Relaxed surfaces of SnV16S24 (P-1)

Miller indices refer to the conventional cell with roughly a = 6.0 Å, b = 6.9 Å, c = 18.2 Å, alpha = 84.8°, beta = 83.4°, gamma = 90.0°. A slab's termination, or an adsorbate's site, needn't be the most stable one. Unless it was free, the lattice is the bulk crystal's, which may come from another functional.

A (001) slab (48 S, 2 Sn and 32 V atoms, net moment 0.9 μB), relaxed in r2SCAN:
82
Lattice="9.0446 0 0 -1.138 8.9749 0 0 0 32.562" pbc="T T F"
Sn 0.049 0.062 7.613
S 1.459 1.719 9.072
S 7.925 3.938 9.066
S 5.382 6.161 9.057
S 2.864 8.407 9.078
S -0.346 7.293 9.334
S 7.271 0.592 9.351
S 4.745 2.827 9.372
S 2.203 5.08 9.375
V 3.299 1.26 10.489
V 0.682 3.535 10.477
V 4.256 4.796 10.53
V 7.186 5.738 10.487
V 4.681 7.957 10.481
V 6.811 2.649 10.588
V 1.768 7.066 10.561
V 0.306 0.335 10.71
S 5.325 0.982 11.92
S 2.751 3.217 11.93
S 0.215 5.494 11.915
S 6.717 7.71 11.944
S 3.564 6.587 12.037
S 8.613 2.173 12.065
S 6.069 4.37 12.051
S 1.035 8.832 12.065
V 3.43 1.408 13.419
V 0.863 3.678 13.419
V 7.366 5.895 13.42
V 4.812 8.145 13.417
S 7.324 0.652 14.761
S 4.779 2.9 14.762
S 2.235 5.147 14.763
S -0.312 7.384 14.764
S 1.555 1.85 14.969
S 8.05 4.096 14.98
S 5.505 6.336 14.975
S 2.962 8.58 14.981
V 0.142 0.168 16.176
V 6.641 2.41 16.174
V 4.096 4.652 16.17
V 1.545 6.899 16.18
V 3.614 1.625 16.386
V 1.072 3.869 16.382
V 7.566 6.115 16.392
V 5.021 8.358 16.388
S 8.7 2.187 17.581
S 6.157 4.431 17.587
S 3.612 6.671 17.582
S 1.062 8.917 17.593
S 5.476 1.14 17.801
S 2.929 3.384 17.798
S 0.383 5.621 17.799
S 6.882 7.867 17.8
V 0.326 0.385 19.143
V 6.85 2.623 19.145
V 4.296 4.872 19.142
V 1.754 7.089 19.143
S 1.582 1.936 20.497
S 8.098 4.18 20.525
S 5.593 6.397 20.511
S 3.048 8.594 20.497
S 7.475 0.81 20.642
S 4.945 3.058 20.618
S 2.402 5.273 20.647
S -0.133 7.55 20.632
V 3.449 1.457 21.852
V 0.849 3.701 22.001
V 7.406 5.972 22.032
V 4.851 8.119 21.974
V 0.456 0.532 22.073
V 6.981 2.811 22.081
V 4.476 5.029 22.075
V 1.936 7.232 22.085
S 5.529 1.201 23.211
S 2.964 3.474 23.228
S 0.414 5.688 23.187
S 6.916 7.94 23.19
S 2.296 0.073 23.49
S -0.246 2.36 23.484
S 6.279 4.606 23.505
S 3.737 6.829 23.496
Sn 3.706 1.73 24.949

A (102) slab (72 S, 3 Sn and 48 V atoms, net moment 0.7 μB), relaxed in r2SCAN:
123
Lattice="6.7866 0 0 1.6305 20.5005 0 0 0 28.3465" pbc="T T F"
S 3.295 10.244 7.168
S 6.786 10.217 7.151
S 1.705 3.993 7.382
S 5.098 3.979 7.373
S 1.553 18.012 7.378
S 4.952 18.042 7.37
S 1.617 14.715 7.742
S 5.013 14.682 7.733
S 1.651 0.649 7.794
S 5.048 0.652 7.794
S 3.379 7.179 7.829
S 6.713 7.183 7.828
V 3.358 2.312 7.915
V 6.761 2.313 7.915
V 3.33 16.336 7.884
V 6.651 16.327 7.889
V 1.662 8.797 7.984
V 5.041 8.911 8.008
Sn 1.627 12.016 8.624
V 3.41 4.975 8.902
V 6.767 4.985 8.901
V 3.252 18.96 8.911
V 6.642 18.961 8.908
V 1.659 1.173 10.15
V 5.054 1.171 10.145
S 3.371 2.846 10.126
S 6.762 2.846 10.125
S 1.654 9.32 10.137
V 5.009 15.048 10.071
V 1.624 15.136 10.133
S 3.314 16.81 10.098
S 6.659 16.806 10.09
V 3.385 7.609 10.213
V 6.76 7.602 10.212
S 5.051 9.331 10.16
S 1.682 5.808 10.445
S 5.076 5.823 10.481
S 3.293 13.394 10.464
S 6.719 13.413 10.469
S 4.967 19.87 10.469
S 8.362 19.864 10.468
S 1.692 1.166 12.642
S 5.085 1.154 12.637
S 3.325 7.568 12.623
S 6.741 7.586 12.62
S 1.58 15.176 12.636
S 4.968 15.158 12.6
V 3.258 13.342 12.915
V 6.646 13.328 12.917
V 1.619 5.855 12.99
S 5.004 11.688 13.008
V 1.629 19.847 12.985
V 5.02 19.851 12.987
S 3.37 4.225 13.123
S 6.715 4.222 13.109
V 5.026 5.927 13.108
S 1.609 11.675 13.053
S 3.306 18.194 13.06
S 6.696 18.194 13.059
V 3.418 2.077 14.195
V 6.779 2.074 14.192
Sn 1.636 9.056 14.173
V 3.28 16.037 14.155
V 6.641 16.035 14.151
V 5.033 12.185 15.239
S 3.344 13.889 15.238
S 6.689 13.886 15.223
S 1.664 6.436 15.294
S 5.055 6.423 15.338
S 4.993 20.418 15.287
S 8.384 20.417 15.286
V 3.413 4.783 15.43
V 6.801 4.769 15.432
V 1.653 12.256 15.357
V 3.274 18.765 15.361
V 6.67 18.761 15.359
S 1.693 2.936 15.71
S 5.091 2.954 15.746
S 3.318 10.525 15.726
S 6.734 10.543 15.724
S 1.581 16.945 15.704
S 4.974 16.957 15.709
S 3.34 4.698 17.877
S 6.766 4.718 17.883
S 1.591 12.303 17.901
S 4.983 12.288 17.866
S 3.328 18.747 17.879
S 6.723 18.741 17.878
V 3.299 10.509 18.134
V 6.674 10.503 18.134
S 6.746 1.301 18.249
V 1.649 2.975 18.214
S 1.618 8.791 18.21
S 5.008 8.781 18.186
S 3.297 15.265 18.222
S 6.688 15.265 18.221
V 1.614 16.938 18.197
V 5.005 16.94 18.202
S 3.4 1.305 18.256
V 5.05 3.063 18.276
V 3.292 13.126 19.445
V 6.649 13.136 19.444
V 1.651 19.652 19.436
V 5.047 19.651 19.438
Sn 1.645 6.096 19.722
V 5.018 9.2 20.338
V 1.61 9.314 20.362
V 3.298 15.798 20.431
V 6.701 15.799 20.431
V 3.409 1.784 20.457
V 6.729 1.775 20.462
S 3.346 10.928 20.518
S 6.68 10.932 20.517
S 1.656 3.396 20.605
S 5.046 3.43 20.614
S 1.621 17.462 20.552
S 5.011 17.459 20.552
S 1.72 0.099 20.968
S 5.107 0.069 20.976
S 1.568 14.118 20.964
S 4.961 14.133 20.973
S 3.273 7.895 21.196
S 6.764 7.867 21.179

A (103) slab (72 S, 3 Sn and 48 V atoms, net moment 0.2 μB), relaxed in r2SCAN with the first 54 atoms held:
123
Lattice="6.7866 0 0 1.629 23.9447 0 0 0 29.0099" pbc="T T F"
S 1.598 18.851 11.804
S 4.994 18.854 11.776
V 3.245 20.494 12.046
V 6.624 20.482 12.046
S 4.959 22.341 12.109
S 1.572 22.351 12.154
Sn 1.632 16.058 12.257
S 1.692 9.765 12.36
S 5.092 9.775 12.405
V 3.426 11.634 12.468
V 6.806 11.622 12.467
S 1.666 13.265 12.71
S 5.056 13.262 12.738
S 1.675 1.256 13.181
S 5.066 1.256 13.177
V 3.389 2.89 13.466
V 6.784 2.886 13.461
S 1.691 4.741 13.497
S 5.087 4.73 13.49
V 3.272 22.873 13.815
V 6.631 22.867 13.81
V 5.028 18.86 14.061
S 3.302 17.136 14.182
S 6.731 17.153 14.184
V 1.644 18.906 14.176
S 3.333 20.533 14.423
S 6.684 20.534 14.413
S 3.368 7.639 14.597
S 6.719 7.639 14.587
V 1.621 9.267 14.834
S 3.321 11.02 14.826
S 6.75 11.037 14.828
V 5.024 9.313 14.949
V 3.421 5.305 15.2
V 6.78 5.299 15.195
V 1.638 1.342 15.549
V 5.034 1.338 15.544
S 4.965 23.443 15.52
S 8.361 23.432 15.513
S 3.357 2.972 15.833
S 6.748 2.972 15.829
S 1.599 14.908 16.3
S 4.995 14.911 16.272
V 6.625 16.539 16.542
V 3.246 16.551 16.543
S 1.573 18.407 16.65
S 4.96 18.398 16.605
Sn 1.633 12.115 16.753
S 1.694 5.822 16.856
S 5.093 5.831 16.901
V 3.428 7.691 16.964
V 6.807 7.678 16.964
S 1.668 9.322 17.206
S 5.058 9.319 17.234
S 1.603 22.942 7.249
S 4.995 22.921 7.224
S 3.316 2.333 7.592
S 6.708 2.282 7.576
V 5.003 0.555 7.743
V 1.713 0.556 7.758
Sn 1.591 20.366 7.879
S 1.657 5.288 8.659
S 5.055 5.291 8.66
S 1.716 8.64 8.981
S 5.108 8.627 8.969
V 3.365 6.887 9.137
V 6.77 6.89 9.136
V 1.612 2.906 9.287
V 5.018 2.909 9.286
V 4.982 22.851 9.604
S 3.303 21.063 9.655
S 6.673 21.079 9.658
V 1.606 22.877 9.714
S 1.658 0.585 10.016
S 5.017 0.574 10.001
S 3.399 11.635 10.047
S 6.733 11.649 10.047
S 3.298 14.828 10.103
S 6.795 14.792 10.074
V 1.698 13.221 10.478
V 5.06 13.323 10.541
V 3.426 9.272 10.682
V 6.781 9.285 10.68
S 3.337 3.465 11.003
S 6.731 3.461 11.003
V 1.661 5.297 11.073
V 5.055 5.295 11.068
S 3.376 6.933 11.411
S 6.767 6.934 11.409
S 3.278 21.252 17.601
S 6.668 21.254 17.598
V 1.597 22.892 17.937
V 4.989 22.894 17.941
S 1.681 0.789 18.008
S 5.077 0.787 18.006
V 3.268 18.901 18.331
V 6.624 18.914 18.328
V 4.99 14.856 18.471
V 1.564 14.959 18.533
S 3.256 13.391 18.925
S 6.753 13.357 18.904
S 3.333 3.727 19.019
S 6.725 3.726 19.019
S 3.317 16.534 18.963
S 6.651 16.55 18.962
S 3.339 7.077 19.317
S 6.735 7.079 19.316
V 5.008 5.448 19.399
V 1.616 5.45 19.383
V 3.399 1.353 19.722
V 6.788 1.354 19.72
V 3.278 21.305 19.871
V 6.681 21.305 19.869
S 1.546 19.553 20.027
S 4.939 19.566 20.039
S 1.597 22.908 20.346
S 4.99 22.905 20.347
V 3.349 3.69 21.272
V 6.751 3.69 21.272
S 1.699 1.924 21.417
S 5.093 1.926 21.419
S 1.641 5.264 21.727
S 5.035 5.257 21.735

A (101) slab (48 S, 2 Sn and 32 V atoms, net moment 2.4 μB), relaxed in r2SCAN with the first 41 atoms held:
82
Lattice="6.7866 0 0 1.6319 18.4044 0 0 0 28.5651" pbc="T T F"
S 1.695 10.477 11.597
S 5.095 10.507 11.632
V 1.617 0.037 11.931
V 4.996 0.026 11.937
S 3.359 7.491 12.097
S 6.75 7.488 12.094
V 1.645 2.976 12.312
V 5.003 2.968 12.311
S 1.602 16.889 12.523
S 4.998 16.878 12.497
V 1.64 5.93 12.646
V 5.036 5.924 12.643
S 3.324 12.776 13.136
S 6.753 12.792 13.13
S 3.337 4.306 13.522
S 6.733 4.293 13.521
S 1.705 1.232 13.985
S 5.056 1.227 13.977
V 1.624 11.251 14
V 5.027 11.347 14.077
Sn 1.636 14.673 14.283
V 5.033 17.999 14.488
S 3.371 9.715 14.588
S 6.722 9.71 14.58
V 1.648 18.096 14.566
S 1.694 6.649 15.044
S 5.09 6.635 15.043
S 3.306 16.554 15.435
S 6.735 16.57 15.429
V 3.392 5.018 15.922
V 6.787 5.012 15.919
S 1.67 12.457 16.042
S 5.061 12.468 16.068
V 3.424 7.973 16.255
V 6.783 7.965 16.253
S 1.678 3.454 16.471
S 5.068 3.451 16.468
V 3.431 10.916 16.628
V 6.81 10.905 16.634
S 3.332 0.435 16.933
S 6.732 0.465 16.968
S 3.277 13.673 7.049
S 6.763 13.778 7.111
Sn 1.666 15.393 8.084
V 1.663 12.48 8.301
V 5.05 12.665 8.349
S 3.418 10.946 8.704
S 6.697 10.965 8.676
S 1.713 7.822 9.176
S 5.106 7.796 9.17
V 3.359 6.343 10.149
V 6.767 6.339 10.146
S 1.661 13.737 10.236
S 5.037 13.737 10.262
V 3.438 9.193 10.368
V 6.769 9.196 10.362
S 1.658 4.717 10.559
S 5.048 4.72 10.559
V 3.375 12.13 10.788
V 6.781 12.113 10.821
S 3.305 1.605 11.055
S 6.696 1.601 11.073
S 1.73 9.337 17.486
S 5.122 9.334 17.506
V 6.677 17.241 17.747
V 3.285 17.231 17.754
S 3.387 6.223 18.006
S 6.774 6.22 18.004
V 1.649 1.744 18.199
V 5.015 1.735 18.21
V 1.671 4.603 18.42
V 5.066 4.595 18.416
S 1.605 15.643 18.372
S 4.97 15.634 18.397
S 3.328 3.139 19.392
S 6.72 3.129 19.391
S 3.31 18.39 19.858
S 6.661 18.373 19.907
V 4.967 16.682 20.335
V 1.606 16.761 20.273
S 6.659 15.82 21.498
S 3.305 15.896 21.59

A (1-20) slab (96 S, 4 Sn and 64 V atoms, net moment 3.9 μB), relaxed in r2SCAN:
164
Lattice="13.7535 0 0 2.6785 18.0056 0 0 0 25.576" pbc="T T F"
S 4.952 2.537 6.993
S 8.381 2.709 7.005
S 11.84 2.154 7.132
S 1.451 2.474 7.079
S 1.426 7.582 7.313
S 8.269 7.608 7.305
S 11.547 7.838 7.346
S 4.692 7.869 7.324
S 14.862 13.501 7.442
S 4.698 13.431 7.521
S 11.612 13.365 7.494
S 7.966 13.584 7.53
Sn 13.624 0.448 7.878
V 3.294 3.099 8.443
V 6.64 3.208 8.351
V 13.499 3.381 8.413
V 3.208 6.345 8.391
V 9.999 6.341 8.402
V 2.918 9.076 8.422
V 9.776 9.078 8.416
V 10.102 3.071 8.463
V 6.619 8.742 8.465
V 13.506 8.703 8.453
V 13.283 12.032 8.543
V 6.413 12.083 8.525
V 9.924 14.418 8.68
V 2.836 14.494 8.748
V 6.146 14.777 8.71
V 13.286 14.753 8.687
S 4.926 4.753 9.115
S 11.688 4.75 9.069
S 8.085 10.496 9.222
S 14.965 10.466 9.227
S 1.589 4.707 9.286
S 8.375 4.703 9.289
S 11.697 10.338 9.332
S 4.81 10.371 9.34
S 11.419 16.087 9.347
S 4.479 16.183 9.433
S 8.097 15.95 9.453
S 14.968 16.087 9.562
S 3.316 1.714 10.191
S 10.131 1.701 10.183
S 6.714 1.927 10.169
S 13.595 1.893 10.152
S 3.108 7.686 10.346
S 9.963 7.699 10.343
S 6.576 7.438 10.363
S 13.463 7.408 10.357
S 9.847 13.114 10.508
S 6.363 13.337 10.512
S 13.298 13.328 10.515
S 2.918 13.155 10.553
V 11.706 3.261 11.049
V 4.875 3.352 11.067
V 8.065 9.085 11.198
V 14.949 9.059 11.195
V 1.683 3.135 11.264
V 8.55 3.172 11.261
V 1.492 6.079 11.318
V 8.35 6.097 11.31
V 11.634 11.776 11.35
V 11.404 14.753 11.315
V 11.905 8.844 11.386
V 5.02 8.87 11.389
V 4.716 11.806 11.381
V 4.514 14.777 11.368
Sn 7.879 17.795 11.424
V 8.239 14.551 11.577
V 15.157 14.696 11.609
S 10.124 4.72 12.135
S 13.597 4.53 12.189
S 6.73 4.565 12.231
S 3.232 4.687 12.171
S 3.117 10.217 12.319
S 10.009 10.208 12.314
S 13.388 10.43 12.308
S 6.503 10.459 12.311
S 9.798 16.134 12.443
S 13.237 15.844 12.476
S 6.372 15.884 12.478
S 2.906 16.162 12.487
S 1.624 1.668 13.089
S 8.486 1.696 13.133
S 11.911 1.946 13.098
S 5.047 1.986 13.1
S 4.896 7.399 13.268
S 11.781 7.371 13.265
S 1.413 7.613 13.257
S 8.275 7.621 13.261
S 11.553 13.264 13.345
S 8.159 13.11 13.441
S 15.051 13.143 13.405
S 4.686 13.3 13.387
V 3.126 3.133 13.967
V 10.044 3.279 13.999
Sn 10.404 0.034 14.152
V 13.769 3.052 14.208
V 13.568 6.023 14.195
V 6.65 6.054 14.226
V 6.379 8.986 14.19
V 13.263 8.96 14.187
V 6.88 3.077 14.261
V 9.934 11.733 14.265
V 3.038 11.751 14.258
V 2.847 14.695 14.312
V 9.734 14.657 14.315
V 10.218 8.745 14.378
V 3.334 8.771 14.381
V 13.409 14.477 14.509
V 6.577 14.568 14.527
S 1.612 4.675 15.022
S 4.986 4.501 15.061
S 11.921 4.493 15.064
S 8.437 4.716 15.068
S 8.321 10.131 15.233
S 15.176 10.143 15.23
S 4.82 10.421 15.219
S 11.707 10.392 15.213
S 4.688 15.937 15.424
S 11.57 15.903 15.407
S 8.153 16.129 15.393
S 14.967 16.115 15.385
S 3.316 1.743 16.014
S 13.804 1.646 16.143
S 10.187 1.88 16.123
S 6.865 1.743 16.229
S 6.586 7.491 16.244
S 13.474 7.458 16.236
S 3.319 7.363 16.349
S 2.94 13.123 16.29
S 9.909 13.127 16.287
S 10.199 7.334 16.354
S 6.596 13.08 16.507
S 13.358 13.077 16.461
V 1.694 3.335 16.828
V 4.998 3.076 16.889
V 12.137 3.053 16.866
V 8.36 3.412 16.896
V 5.001 5.798 17.033
V 11.87 5.746 17.051
V 4.778 9.127 17.123
V 11.665 9.087 17.111
V 14.99 14.731 17.133
V 8.182 14.759 17.113
V 1.612 8.754 17.154
V 8.508 8.752 17.159
V 8.284 11.489 17.174
V 15.075 11.485 17.185
V 4.785 14.449 17.163
V 11.643 14.622 17.225
Sn 4.66 17.382 17.698
S 10.318 4.246 18.046
S 3.422 4.329 18.134
S 13.585 4.399 18.055
S 6.671 4.465 18.082
S 6.737 9.992 18.23
S 13.591 9.961 18.252
S 3.104 10.248 18.263
S 10.014 10.222 18.271
S 6.443 15.676 18.444
S 3.079 15.355 18.496
S 9.902 15.121 18.571
S 13.332 15.293 18.583

A (121) slab (96 S, 4 Sn and 64 V atoms, net moment 1.1 μB), relaxed in r2SCAN:
164
Lattice="13.7507 0 0 4.1345 18.0081 0 0 0 25.5744" pbc="T T F"
S 8.689 2.554 6.94
S 11.984 1.896 7.132
S 5.132 2.106 7.097
S 1.885 2.29 7.061
S 5.468 7.698 7.334
S 12.317 7.711 7.321
S 1.873 7.412 7.367
S 8.778 7.45 7.352
S 5.554 13.143 7.525
S 12.372 13.132 7.507
S 9.159 13.365 7.483
S 16.05 13.376 7.51
Sn 3.399 0.275 7.769
V 13.662 2.846 8.296
V 10.446 3.012 8.347
V 6.965 2.923 8.373
V 7.027 6.167 8.392
V 13.837 6.159 8.368
V 7.231 8.881 8.436
V 14.098 8.868 8.436
V 3.564 3.175 8.496
V 3.597 8.522 8.544
V 10.473 8.53 8.548
V 3.823 11.853 8.554
V 10.695 11.867 8.577
V 14.044 14.272 8.615
V 7.232 14.322 8.666
V 4.045 14.581 8.678
V 10.775 14.586 8.722
S 12.142 4.535 8.998
S 5.373 4.566 9.031
S 1.747 4.54 9.223
S 8.683 4.547 9.236
S 8.99 10.287 9.2
S 15.859 10.28 9.178
S 12.535 15.949 9.28
S 5.39 10.18 9.418
S 12.254 10.177 9.411
S 5.711 16.005 9.357
S 8.988 15.843 9.513
S 15.876 15.767 9.459
S 6.945 1.517 10.15
S 13.775 1.541 10.19
S 3.511 1.663 10.163
S 10.352 1.753 10.184
S 13.938 7.473 10.348
S 3.637 7.229 10.385
S 10.506 7.234 10.385
S 7.078 7.496 10.351
S 14.089 12.944 10.491
S 7.241 13.002 10.541
S 3.838 13.153 10.514
S 10.678 13.169 10.549
V 5.411 3.081 11.044
V 1.662 2.967 11.139
V 12.239 3.155 11.068
V 8.491 2.982 11.154
V 8.685 5.891 11.247
V 2.077 8.889 11.176
V 8.962 8.895 11.185
V 1.826 5.89 11.252
V 5.198 8.694 11.428
V 12.069 8.691 11.428
V 5.479 11.619 11.448
V 12.342 11.61 11.433
V 5.71 14.618 11.402
V 12.591 14.602 11.365
Sn 16.071 17.63 11.405
V 15.672 14.373 11.506
V 8.755 14.536 11.549
S 6.955 4.514 12.137
S 3.483 4.335 12.154
S 10.327 4.362 12.185
S 13.857 4.481 12.156
S 13.955 10.048 12.348
S 3.673 10.267 12.302
S 10.549 10.27 12.31
S 7.084 10.051 12.361
S 3.783 15.689 12.466
S 10.689 15.669 12.473
S 14.163 15.947 12.453
S 7.258 15.971 12.487
S 1.719 1.499 13.087
S 8.566 1.523 13.121
S 5.195 1.781 13.108
S 12.039 1.801 13.101
S 1.893 7.42 13.214
S 8.773 7.422 13.226
S 5.305 7.203 13.272
S 12.18 7.2 13.264
S 8.871 12.989 13.418
S 15.773 12.956 13.438
S 5.495 13.136 13.42
S 12.401 13.108 13.389
V 13.973 2.935 14.026
V 7.057 3.097 14.068
V 3.498 5.851 14.126
V 10.386 5.86 14.141
V 3.78 8.777 14.146
V 10.659 8.779 14.146
V 3.268 2.852 14.172
V 10.137 2.868 14.209
Sn 10.792 17.848 14.17
V 7.152 11.581 14.323
V 14.043 11.579 14.327
V 6.9 8.582 14.399
V 13.766 8.575 14.389
V 7.315 14.503 14.435
V 14.237 14.488 14.42
V 10.489 14.316 14.506
V 3.567 14.389 14.531
S 12.05 4.301 15.025
S 1.736 4.468 15.033
S 5.139 4.317 15.06
S 8.639 4.526 15.083
S 8.79 9.997 15.226
S 15.65 9.974 15.224
S 5.34 10.242 15.189
S 12.222 10.236 15.19
S 12.376 15.718 15.39
S 5.466 15.807 15.411
S 8.953 15.929 15.384
S 15.783 15.954 15.425
S 13.74 1.627 16.061
S 6.852 1.703 16.115
S 3.267 1.465 16.217
S 3.587 7.29 16.157
S 10.474 7.293 16.164
S 10.193 1.521 16.294
S 14.045 12.923 16.339
S 6.869 7.19 16.397
S 13.738 7.183 16.374
S 7.231 12.93 16.352
S 3.604 12.904 16.543
S 10.587 12.935 16.576
V 4.932 2.889 16.896
V 11.953 2.884 16.852
V 1.746 3.148 16.908
V 8.684 3.198 16.96
V 5.155 5.617 17.02
V 12.033 5.604 16.998
V 5.38 8.948 17.03
V 12.255 8.94 17.027
V 8.63 8.602 17.138
V 15.497 8.589 17.139
V 5.413 14.295 17.079
V 8.891 11.312 17.206
V 15.702 11.303 17.183
V 12.282 14.458 17.227
V 15.763 14.547 17.202
V 9.066 14.624 17.279
Sn 5.579 17.195 17.805
S 3.424 4.328 18.049
S 6.678 4.094 18.065
S 13.569 4.105 18.091
S 10.356 4.338 18.067
S 3.509 9.772 18.24
S 13.95 10.02 18.222
S 7.104 10.058 18.207
S 10.411 9.759 18.253
S 10.744 15.574 18.442
S 7.093 15.18 18.514
S 3.845 15.364 18.478
S 14.039 14.916 18.635

A (01-1) slab (48 S, 2 Sn and 32 V atoms), relaxed in r2SCAN:
82
Lattice="5.9804 0 0 -2.1548 19.8736 0 0 0 28.1701" pbc="T T F"
S 5.117 4.569 6.949
S 1.727 6.469 7.799
V 3.335 4.969 8.085
S 2.49 9.945 8.117
S 2.154 3.136 8.514
S -1.092 12.261 8.929
V 0.365 4.585 9.026
V 3.171 7.884 9.085
V 0.529 10.683 9.081
S -0.513 15.734 9.172
S -0.659 8.862 9.633
S 4.303 5.807 9.92
S 1.991 17.908 9.922
S 5.224 2.713 10.092
V 0.298 13.723 10.174
V 3.604 10.489 10.256
V 3.645 16.499 10.277
V 3.084 3.687 10.69
S 2.43 14.703 10.776
Sn 5.955 0.155 10.855
S 1.492 11.612 10.93
S 2.419 8.49 11.241
S 1.302 5.157 11.253
V 0.686 16.308 11.305
S 2.211 1.686 11.563
V 0.223 9.556 11.737
S -1.355 17.432 12.042
V 3.286 6.318 12.079
V 0.429 3.154 12.202
S -0.469 14.299 12.322
S 4.491 11.008 12.431
S -0.65 7.519 12.658
S 4.214 4.218 12.857
V 3.324 15.439 12.918
S 5.247 1.164 13.144
V 0.519 12.214 13.114
V 3.627 8.986 13.385
S 1.586 16.84 13.493
V 3.063 2.128 13.743
S 2.5 13.398 13.786
S 1.418 10.035 13.894
S 2.41 6.963 14.276
S 1.327 3.601 14.384
V 0.764 14.871 14.427
S 2.241 0.159 14.677
V 0.201 8.013 14.785
S -1.42 15.835 15.026
V 3.308 4.785 15.056
V 0.503 1.56 15.252
S -0.387 12.78 15.313
S 4.477 9.479 15.512
S 5.316 5.99 15.739
S 4.297 2.7 15.848
V 3.398 13.844 15.968
V 0.541 10.68 16.091
S 3.028 19.44 16.128
V 3.605 7.443 16.433
S 1.617 15.312 16.607
V 3.141 0.69 16.865
S 1.408 8.509 16.929
S 2.525 11.841 16.917
S 2.336 5.387 17.24
Sn 3.853 16.843 17.315
S 1.397 2.295 17.395
V 0.743 13.311 17.48
V 0.182 0.499 17.893
V 0.223 6.509 17.914
V 3.529 3.276 17.996
S -1.397 14.285 18.078
S -0.319 18.964 18.248
S -0.476 11.192 18.25
S 4.486 8.137 18.537
S 4.34 1.264 18.998
V 3.298 6.316 19.089
V 0.656 9.114 19.085
V 3.463 12.413 19.144
S 4.92 4.737 19.241
S 1.673 13.863 19.656
S 1.337 7.054 20.053
V 0.493 12.03 20.085
S 2.1 10.529 20.371
S -1.29 12.43 21.221

A (01-1) slab (72 S, 3 Sn and 48 V atoms, net moment 0.7 μB), relaxed in r2SCAN:
123
Lattice="5.9804 0 0 -2.1548 19.8736 0 0 0 34.3176" pbc="T T F"
S 5.105 4.456 7.055
S 1.719 6.374 7.869
S 2.501 9.841 8.105
V 3.325 4.877 8.185
S 2.138 3.059 8.653
S -1.076 12.173 8.855
V 0.539 10.595 9.049
S -0.459 15.657 9
V 0.356 4.528 9.132
V 3.169 7.804 9.127
S -0.655 8.791 9.642
S 2.071 17.866 9.742
S 4.291 5.748 10.004
V 0.333 13.659 10.046
V 3.692 16.437 10.096
S 5.206 2.687 10.245
V 3.617 10.434 10.233
S 2.471 14.65 10.62
V 3.057 3.648 10.825
S 1.504 11.567 10.873
Sn 5.905 0.163 11.026
V 0.734 16.271 11.111
S 2.425 8.463 11.269
S 1.287 5.135 11.359
S 2.173 1.663 11.719
V 0.227 9.532 11.729
S -1.311 17.387 11.852
V 3.28 6.309 12.149
S -0.44 14.276 12.174
V 0.409 3.155 12.36
S 4.495 10.995 12.399
S -0.654 7.528 12.703
V 3.356 15.428 12.752
S 4.191 4.22 12.985
V 0.522 12.215 13.038
S 5.215 1.183 13.329
S 1.625 16.842 13.298
V 3.625 8.999 13.42
S 2.509 13.408 13.658
V 3.036 2.144 13.909
S 1.413 10.064 13.882
S 2.407 6.976 14.326
V 0.779 14.901 14.275
S 1.308 3.615 14.552
S 2.189 0.175 14.776
V 0.213 8.073 14.821
S -1.412 15.82 14.811
V 3.302 4.819 15.198
S -0.386 12.825 15.213
V 0.482 1.556 15.421
S 4.475 9.541 15.539
S -0.654 6.049 15.735
V 3.408 13.906 15.821
S 4.241 2.718 16.03
V 0.515 10.751 16.096
S 1.653 15.399 16.444
S 3.077 19.563 16.432
V 3.615 7.51 16.462
S 2.514 11.937 16.742
S 1.418 8.61 16.944
V 3.077 0.701 16.959
Sn 3.827 16.998 17.159
S 2.411 5.514 17.374
V 0.752 13.422 17.358
S 1.315 2.186 17.576
V 0.214 6.613 17.855
S -1.403 14.434 17.885
S 0.021 18.598 17.874
V 3.314 3.373 18.221
S -0.412 11.405 18.288
V 0.421 0.217 18.496
S 4.483 8.074 18.583
S 5.335 4.583 18.778
V 3.347 12.567 18.897
S 4.215 1.298 19.105
V 0.527 9.304 19.12
V 3.616 6.051 19.496
S 1.64 13.948 19.542
S 3.086 18.177 19.506
S 2.521 10.508 19.766
S 1.422 7.147 19.992
V 0.895 19.096 20.042
S 2.416 4.059 20.435
V 0.793 11.979 20.409
S 1.32 0.716 20.66
V 0.204 5.124 20.898
S -1.386 12.941 20.989
S 0.049 17.155 21.02
V 3.307 1.909 21.279
S -0.362 9.903 21.332
S 4.483 6.595 21.615
V -1.682 18.568 21.566
S 5.315 3.129 21.918
V 3.42 10.969 21.957
S 2.114 19.721 22.144
V 0.549 7.815 22.168
S 2.985 16.61 22.466
V 3.602 4.591 22.589
S 1.656 12.46 22.599
S 1.404 5.66 23.049
S 2.542 8.988 22.958
V 0.94 17.726 23.206
Sn 3.905 13.961 23.291
S 2.325 2.556 23.444
V 0.772 10.475 23.492
S -0.797 19.347 23.697
V 0.212 3.689 24.084
S 4.603 11.436 24.072
V 3.962 17.56 24.222
V 3.496 0.465 24.272
S -0.462 8.375 24.313
S -0.397 16.131 24.576
S 4.484 5.333 24.676
V 0.66 6.32 25.191
V 3.473 9.595 25.186
V 3.29 3.528 25.268
S 2.133 18.34 25.318
S 4.905 1.95 25.462
S 1.691 11.064 25.664
V 0.504 9.246 26.132
S 1.328 4.282 26.213
S 2.11 7.749 26.448
S 4.705 9.667 27.263
